Relaxed structures from a DFT study of one Pd atom on free-standing pristine monolayer 1H-WSe2, at 6% biaxial tension

They can include metastable forms and reference structures, such as a clean host or a free molecule. Learned potentials proposed many of the starting structures, and made any amorphous part.

A slab (PdSe54W27), relaxed in r2SCAN+rVV10:
82
Lattice="15.7371 9.0858 0 -15.7371 9.0858 0 0 0 17" pbc="T T F"
Se 1.751 1.012 6.291
Se -3.501 4.039 6.28
Se 0.002 4.039 6.28
Se 3.498 4.037 6.276
Se 6.995 4.039 6.274
Se -12.239 7.069 6.28
Se -8.743 7.066 6.27
Se -5.247 7.069 6.27
Se -1.75 7.064 6.274
Se 1.747 7.068 6.27
Se 5.243 7.066 6.27
Se 8.74 7.069 6.28
Se -10.493 10.097 6.276
Se -6.997 10.095 6.27
Se -3.496 10.095 6.276
Se -0.003 10.094 6.276
Se 3.498 10.094 6.27
Se 6.993 10.097 6.276
Se 10.486 10.098 6.291
Se -5.246 13.121 6.28
Se -1.749 13.12 6.291
Se 1.747 13.121 6.28
Se 5.242 13.125 6.275
Se 8.74 13.123 6.276
Se 12.264 7.081 6.357
Se 13.987 10.066 6.357
Se -0.026 16.167 6.357
W -3.524 2.043 7.898
W 0.024 2.042 7.899
W 3.502 2.022 7.885
W -8.745 5.05 7.874
W 5.245 5.049 7.874
W 8.739 5.046 7.881
W -5.251 5.056 7.876
W -1.75 5.051 7.88
W 1.751 5.056 7.876
W -13.957 8.086 7.899
W -10.484 8.075 7.876
W -6.996 8.076 7.871
W -3.5 8.075 7.874
W 0 8.075 7.874
W 3.496 8.076 7.871
W 6.984 8.075 7.876
W 10.458 8.087 7.899
W -8.742 11.104 7.874
W -5.252 11.098 7.876
W -1.75 11.097 7.885
W 1.753 11.097 7.876
W 5.243 11.104 7.874
W 8.735 11.109 7.885
W -3.505 14.1 7.899
W 0.007 14.099 7.899
W 3.499 14.131 7.881
W 13.987 8.076 7.993
Se 1.765 1.02 9.498
Se -7 4.046 9.479
Se 3.501 4.046 9.479
Se 6.99 4.036 9.477
Se -3.51 4.066 9.487
Se 0.01 4.066 9.488
Se -12.212 7.063 9.488
Se -8.738 7.067 9.476
Se -5.25 7.072 9.475
Se -1.75 7.071 9.476
Se 1.751 7.072 9.476
Se 5.239 7.066 9.476
Se 8.712 7.063 9.488
Se -10.484 10.095 9.479
Se -6.998 10.09 9.475
Se -3.502 10.087 9.479
Se 0.003 10.087 9.479
Se 3.499 10.089 9.476
Se 6.984 10.095 9.479
Se 10.472 10.106 9.497
Se -5.264 13.1 9.488
Se -1.749 13.103 9.497
Se 1.766 13.1 9.488
Se 5.248 13.122 9.477
Se -1.75 1.151 9.551
Se 12.118 6.997 9.552
Se 0.121 16.082 9.551
Pd 13.988 8.078 10.73

A slab (PdSe54W27), relaxed in r2SCAN+rVV10:
82
Lattice="15.7371 9.0858 0 -15.7371 9.0858 0 0 0 17" pbc="T T F"
Se -1.754 1.022 5.781
Se 1.752 1.024 5.779
Se -6.995 4.038 5.794
Se -3.499 4.042 5.793
Se -0.001 4.04 5.794
Se 3.497 4.043 5.792
Se 6.993 4.039 5.794
Se -12.227 7.064 5.779
Se -8.74 7.066 5.792
Se -5.247 7.067 5.796
Se -1.75 7.067 5.794
Se 1.747 7.067 5.794
Se 5.245 7.067 5.796
Se 8.738 7.066 5.793
Se 12.226 7.065 5.781
Se -10.491 10.097 5.793
Se -6.995 10.096 5.794
Se -3.501 10.093 5.793
Se -0.001 10.094 5.793
Se 3.499 10.093 5.793
Se 6.993 10.096 5.794
Se 10.489 10.097 5.794
Se -5.248 13.124 5.794
Se -1.759 13.114 5.78
Se 1.757 13.114 5.78
Se 5.246 13.123 5.794
Se -0.002 16.153 5.791
W -3.497 2.023 7.393
W -0.001 2.016 7.39
W 3.494 2.023 7.391
W -8.743 5.049 7.395
W -5.247 5.048 7.396
W -1.751 5.049 7.395
W 1.749 5.049 7.395
W 5.245 5.048 7.396
W 8.74 5.049 7.395
W -13.969 8.089 7.368
W -10.49 8.073 7.391
W -6.996 8.077 7.396
W -3.498 8.076 7.396
W -0.001 8.075 7.395
W 3.495 8.076 7.396
W 6.993 8.077 7.396
W 10.488 8.073 7.393
W 13.967 8.088 7.372
W -8.743 11.106 7.395
W -5.247 11.104 7.395
W -1.754 11.105 7.392
W 1.752 11.105 7.392
W 5.245 11.104 7.395
W 8.741 11.106 7.396
W -3.495 14.136 7.39
W -0.001 14.11 7.37
W 3.493 14.136 7.39
Se 0.002 16.153 8.949
Se -6.996 4.038 8.997
Se -3.498 4.039 8.997
Se -0.001 4.034 8.993
Se 3.496 4.038 8.996
Se 6.993 4.038 8.997
Se -12.248 7.072 8.988
Se -8.744 7.067 8.996
Se -5.247 7.067 8.997
Se -1.749 7.067 8.997
Se 1.747 7.067 8.997
Se 5.244 7.067 8.997
Se 8.742 7.067 8.997
Se 12.245 7.071 8.99
Se -13.989 10.087 8.988
Se -10.495 10.094 8.992
Se -6.996 10.096 8.997
Se -3.499 10.096 8.996
Se -0.001 10.098 8.992
Se 3.496 10.096 8.996
Se 6.993 10.096 8.997
Se 10.492 10.095 8.993
Se 13.987 10.088 8.99
Se -5.243 13.126 8.993
Se -1.742 13.127 8.989
Se 1.74 13.128 8.989
Se 5.241 13.127 8.993
Pd 0.064 16.161 11.221

A slab (PdSe54W27), relaxed in r2SCAN+rVV10:
82
Lattice="15.7371 9.0858 0 -15.7371 9.0858 0 0 0 17" pbc="T T F"
Se 1.747 1.023 6.809
Se -1.748 1.08 6.798
Se -6.99 4.048 6.755
Se 3.494 4.048 6.755
Se 6.981 4.037 6.778
Se -3.499 4.058 6.778
Se 0.002 4.058 6.778
Se -12.233 7.065 6.809
Se -8.74 7.066 6.755
Se -5.252 7.073 6.755
Se -1.748 7.08 6.768
Se 1.755 7.072 6.755
Se 5.244 7.066 6.755
Se 8.736 7.065 6.809
Se -10.498 10.096 6.769
Se -7.006 10.091 6.778
Se -3.506 10.097 6.808
Se 0.009 10.097 6.808
Se 3.509 10.091 6.778
Se 7.002 10.096 6.769
Se 10.493 10.109 6.808
Se -5.303 13.096 6.797
Se 1.806 13.096 6.797
Se 5.26 13.123 6.778
Se 12.227 7.079 7.028
Se -1.748 13.114 7.027
Se 0.013 16.165 7.028
W -3.49 2.073 8.412
W -0.007 2.073 8.412
W 3.506 2.05 8.376
W -8.724 5.054 8.363
W -5.256 5.068 8.363
W -1.748 5.076 8.373
W 1.76 5.068 8.363
W 5.227 5.054 8.363
W -10.464 8.075 8.376
W -7.002 8.064 8.363
W -3.516 8.061 8.375
W 0.019 8.061 8.375
W 3.505 8.064 8.363
W 6.967 8.075 8.376
W -8.763 11.098 8.373
W -5.292 11.091 8.412
W 1.795 11.091 8.412
W 5.266 11.098 8.373
W 8.735 11.136 8.375
W -7.033 14.107 8.413
W 3.537 14.107 8.412
W -13.894 8.135 8.451
W 10.397 8.136 8.451
W -1.748 11 8.451
W 13.988 8.36 8.573
W -3.738 13.998 8.573
W 0.242 13.999 8.573
Pd -1.748 15.148 9.49
Se 1.789 1.094 10.009
Se 6.936 4.025 9.982
Se -6.992 4.062 9.973
Se -3.511 4.103 9.981
Se 0.014 4.103 9.982
Se 3.496 4.062 9.973
Se -12.151 7.067 10.009
Se -8.727 7.061 9.973
Se -5.263 7.063 9.973
Se -1.748 7.073 9.975
Se 1.766 7.063 9.973
Se 5.23 7.061 9.973
Se 8.654 7.067 10.009
Se -3.545 10.025 10.009
Se 0.048 10.025 10.009
Se -10.493 10.099 9.975
Se -7.039 10.058 9.982
Se 3.542 10.058 9.982
Se 6.996 10.099 9.975
Se 10.451 10.18 10.009
Se 5.305 13.111 9.982
Se -1.748 1.232 10.11
Se -5.434 13.02 10.11
Se 1.938 13.02 10.11
Se 11.954 7.24 10.245
Se -1.749 12.796 10.244
Se 0.289 16.322 10.245

A slab (PdSe54W27), relaxed in r2SCAN+rVV10:
82
Lattice="15.7371 9.0858 0 -15.7371 9.0858 0 0 0 17" pbc="T T F"
Se -3.493 4.338 6.812
Se 8.603 6.939 6.823
Se 1.725 1.008 6.913
Se -1.795 1.319 6.886
Se -6.946 4.019 6.895
Se 3.481 4.027 6.901
Se 0.018 4.173 6.892
Se -8.713 7.029 6.888
Se 5.241 7.029 6.898
Se -5.258 7.134 6.895
Se 1.782 7.101 6.885
Se -1.712 7.179 6.89
Se -10.522 10.047 6.906
Se 3.591 10.048 6.885
Se 10.634 10.048 6.947
Se -7.046 10.059 6.883
Se -3.511 10.101 6.9
Se 0.064 10.106 6.903
Se 7.08 10.063 6.899
Se -5.341 13.008 6.868
Se -1.731 13.037 6.912
Se 1.904 13.001 6.856
Se -8.794 13.055 6.898
Se 5.33 13.068 6.904
Se -3.659 16.009 6.888
Se 3.598 16.074 6.872
Se 0.191 15.997 6.986
W 3.472 2.004 8.5
W 0.03 2.191 8.501
W -3.45 2.512 8.501
W -8.677 5.021 8.5
W 5.225 5.01 8.5
W -5.242 5.133 8.5
W 1.766 5.115 8.5
W -1.746 5.199 8.5
W 10.214 7.859 8.501
W -10.451 8.01 8.5
W 6.998 8.026 8.5
W -13.78 8.051 8.5
W -7.015 8.079 8.5
W -3.491 8.121 8.5
W 0.054 8.116 8.499
W 3.528 8.062 8.5
W 12.576 9.008 8.501
W -8.779 11.047 8.5
W 5.329 11.044 8.5
W -5.316 11.052 8.5
W -1.728 11.07 8.499
W 1.872 11.054 8.499
W 8.818 11.09 8.5
W -3.635 13.922 8.5
W 0.202 13.884 8.5
W -7.051 14.059 8.5
W 3.577 14.061 8.5
Pd -1.688 15.957 8.502
Se 0.192 15.995 10.017
Se 1.726 1.008 10.087
Se -1.795 1.32 10.116
Se -6.946 4.019 10.105
Se 3.48 4.028 10.1
Se 0.018 4.173 10.109
Se -8.713 7.028 10.112
Se 5.24 7.03 10.102
Se -5.258 7.135 10.105
Se 1.782 7.102 10.115
Se -1.712 7.18 10.109
Se -10.522 10.047 10.095
Se 3.591 10.048 10.114
Se 10.633 10.048 10.055
Se -7.046 10.059 10.116
Se -3.511 10.101 10.099
Se 0.064 10.106 10.096
Se 7.079 10.063 10.101
Se -5.341 13.008 10.132
Se -1.731 13.036 10.088
Se 1.904 13 10.144
Se -8.794 13.055 10.103
Se 5.33 13.068 10.096
Se -3.66 16.009 10.115
Se 3.598 16.073 10.129
Se -3.493 4.339 10.188
Se 8.602 6.939 10.178

A slab (PdSe54W27), relaxed in r2SCAN+rVV10:
82
Lattice="15.7371 9.0858 0 -15.7371 9.0858 0 0 0 17" pbc="T T F"
Se -3.458 4.222 6.822
Se 8.484 6.912 6.812
Se -1.706 1.22 6.886
Se 3.485 4.046 6.9
Se 0.053 4.177 6.867
Se -12.055 6.993 6.855
Se -8.655 7.008 6.885
Se 5.18 7.043 6.895
Se 11.946 6.951 6.885
Se -5.216 7.089 6.898
Se -1.715 7.145 6.897
Se 1.754 7.129 6.883
Se -10.469 10.034 6.903
Se -7.008 10.048 6.885
Se 10.602 9.995 6.946
Se -13.905 10.123 6.912
Se -3.497 10.114 6.9
Se 0.026 10.146 6.905
Se 3.545 10.088 6.888
Se 7.035 10.062 6.895
Se -8.823 13.035 6.89
Se -5.354 13.041 6.891
Se -1.759 13.145 6.913
Se 1.867 13.075 6.871
Se 5.336 13.078 6.904
Se 8.813 13.065 6.898
Se 0.232 16.064 6.984
W 0.114 2.243 8.499
W -3.448 2.366 8.499
W -8.649 5.005 8.5
W 5.209 5.019 8.5
W -5.201 5.069 8.499
W -1.713 5.133 8.499
W 1.759 5.134 8.499
W 10.087 7.789 8.5
W -13.671 8.025 8.5
W -10.386 7.994 8.5
W 6.921 8.029 8.5
W -6.967 8.056 8.5
W -3.475 8.112 8.499
W 0.031 8.136 8.499
W 3.484 8.092 8.499
W 12.475 8.832 8.5
W -8.751 11.037 8.5
W 8.792 11.046 8.5
W -12.2 11.104 8.5
W -5.296 11.055 8.5
W -1.749 11.134 8.499
W 1.826 11.102 8.499
W 5.301 11.06 8.5
W -3.632 14.021 8.5
W 0.127 13.964 8.499
W -7.124 14.054 8.5
W 3.6 14.1 8.5
Pd -0.676 17.71 8.5
Se 0.231 16.064 10.016
Se -1.706 1.22 10.113
Se 3.485 4.046 10.099
Se 0.053 4.177 10.131
Se -12.055 6.993 10.144
Se -8.655 7.008 10.114
Se 5.18 7.043 10.105
Se 11.947 6.951 10.115
Se -5.216 7.089 10.101
Se -1.715 7.145 10.101
Se 1.754 7.129 10.115
Se -10.469 10.034 10.096
Se -7.008 10.048 10.115
Se 10.602 9.995 10.054
Se -13.905 10.123 10.088
Se -3.496 10.114 10.099
Se 0.026 10.145 10.094
Se 3.544 10.088 10.111
Se 7.035 10.062 10.105
Se -8.823 13.035 10.109
Se -5.354 13.04 10.108
Se -1.759 13.144 10.086
Se 1.867 13.075 10.128
Se 5.336 13.078 10.095
Se 8.813 13.065 10.101
Se -3.457 4.222 10.177
Se 8.484 6.911 10.188

A slab (PdSe54W27), relaxed in r2SCAN+rVV10:
82
Lattice="15.7371 9.0858 0 -15.7371 9.0858 0 0 0 17" pbc="T T F"
Se -6.989 4.034 6.768
Se -3.497 4.047 6.808
Se 3.493 4.047 6.809
Se 6.986 4.034 6.768
Se -0.002 4.104 6.798
Se -12.184 7.034 6.798
Se 12.181 7.034 6.797
Se -8.73 7.061 6.777
Se -5.244 7.072 6.755
Se -1.752 7.082 6.777
Se 1.748 7.081 6.778
Se 5.24 7.071 6.755
Se 8.728 7.061 6.777
Se -10.487 10.089 6.809
Se -6.994 10.09 6.755
Se -3.505 10.096 6.755
Se -0.002 10.103 6.768
Se 3.502 10.096 6.755
Se 6.991 10.089 6.755
Se 10.483 10.089 6.808
Se -5.259 13.115 6.778
Se -1.759 13.121 6.808
Se 1.756 13.121 6.808
Se 5.257 13.115 6.777
Se -1.763 1.017 7.027
Se 1.759 1.017 7.028
Se -0.002 16.138 7.028
W -8.724 5.036 8.373
W 8.721 5.036 8.373
W -5.255 5.074 8.375
W -1.743 5.097 8.412
W 1.74 5.097 8.413
W 5.252 5.074 8.375
W -10.453 8.045 8.412
W 10.451 8.045 8.412
W -6.977 8.078 8.363
W -3.51 8.092 8.363
W -0.002 8.1 8.373
W 3.506 8.091 8.363
W 6.974 8.078 8.363
W -8.717 11.099 8.375
W -5.255 11.088 8.363
W -1.769 11.085 8.375
W 1.766 11.084 8.375
W 5.252 11.088 8.363
W 8.714 11.098 8.375
W -3.545 14.116 8.412
W 3.543 14.114 8.412
W -3.594 2.074 8.451
W 3.589 2.074 8.451
W -0.002 14.024 8.451
W -0.002 2.298 8.574
W -13.749 7.936 8.575
W 13.745 7.937 8.573
Pd 15.732 9.085 9.491
Se -6.994 4.037 9.975
Se 6.991 4.037 9.975
Se -3.539 4.118 10.009
Se 3.536 4.117 10.009
Se -8.685 7.048 9.982
Se 8.683 7.049 9.981
Se -5.246 7.086 9.973
Se -1.764 7.127 9.982
Se 1.761 7.127 9.982
Se 5.242 7.086 9.973
Se -10.404 10.091 10.008
Se -6.98 10.085 9.973
Se -3.516 10.087 9.973
Se -0.002 10.097 9.975
Se 3.513 10.087 9.973
Se 6.977 10.084 9.973
Se 10.401 10.091 10.009
Se -1.798 13.049 10.009
Se 1.796 13.049 10.008
Se -5.292 13.082 9.981
Se 5.289 13.082 9.981
Se -0.002 4.256 10.11
Se -12.051 6.957 10.11
Se 12.05 6.958 10.11
Se -2.038 1.179 10.245
Se -13.7 10.256 10.244
Se 0.009 15.819 10.245

A slab (PdSe54W27), relaxed in r2SCAN+rVV10:
82
Lattice="15.7371 9.0858 0 -15.7371 9.0858 0 0 0 17" pbc="T T F"
Se -7.005 4.043 6.206
Se -0.001 4.015 6.237
Se 7.002 4.043 6.207
Se -3.506 4.052 6.205
Se 3.503 4.052 6.205
Se -12.261 7.078 6.237
Se -8.752 7.071 6.211
Se -5.252 7.071 6.204
Se -1.75 7.058 6.211
Se 1.747 7.058 6.211
Se 5.249 7.071 6.204
Se 8.75 7.071 6.211
Se 12.259 7.078 6.237
Se -10.477 10.095 6.205
Se -6.989 10.097 6.204
Se -3.5 10.089 6.204
Se -0.001 10.085 6.206
Se 3.498 10.089 6.204
Se 6.987 10.097 6.204
Se 10.475 10.095 6.205
Se -5.239 13.128 6.211
Se -1.758 13.11 6.205
Se 1.756 13.11 6.205
Se 5.237 13.128 6.211
Se -1.75 1.01 6.258
Se 1.748 1.01 6.258
Se -0.001 16.152 6.258
W -3.538 2.042 7.8
W 3.536 2.042 7.8
W -1.755 5.047 7.82
W 1.752 5.046 7.82
W -8.75 5.051 7.81
W -5.255 5.057 7.807
W 5.253 5.057 7.807
W 8.748 5.051 7.81
W -10.491 8.081 7.82
W -6.996 8.08 7.808
W -3.501 8.073 7.808
W -0.001 8.069 7.81
W 3.499 8.073 7.808
W 6.994 8.08 7.808
W 10.489 8.081 7.82
W -8.732 11.108 7.807
W -5.243 11.104 7.808
W -1.753 11.093 7.807
W 1.751 11.093 7.807
W 5.241 11.104 7.808
W 8.73 11.108 7.807
W -3.495 14.13 7.82
W -0.001 14.087 7.8
W 3.493 14.129 7.82
W -0.001 2.024 7.863
W -13.985 8.074 7.863
W 13.983 8.074 7.863
Se -7.003 4.042 9.408
Se 7.001 4.042 9.408
Se -3.517 4.05 9.412
Se -0.001 4.051 9.438
Se 3.515 4.05 9.412
Se -12.23 7.06 9.438
Se -8.742 7.069 9.414
Se -5.252 7.071 9.41
Se -1.753 7.068 9.414
Se 1.751 7.068 9.414
Se 5.25 7.071 9.41
Se 8.74 7.069 9.414
Se 12.228 7.06 9.437
Se -10.473 10.106 9.412
Se -6.989 10.097 9.41
Se -3.5 10.089 9.41
Se -0.001 10.087 9.408
Se 3.497 10.089 9.41
Se 6.987 10.097 9.41
Se 10.47 10.106 9.412
Se -5.246 13.121 9.414
Se -1.751 13.101 9.412
Se 1.748 13.101 9.412
Se 5.244 13.121 9.414
Se -1.806 1.042 9.458
Se 1.804 1.042 9.458
Se -0.001 16.088 9.458
Pd -0.001 0 10.796
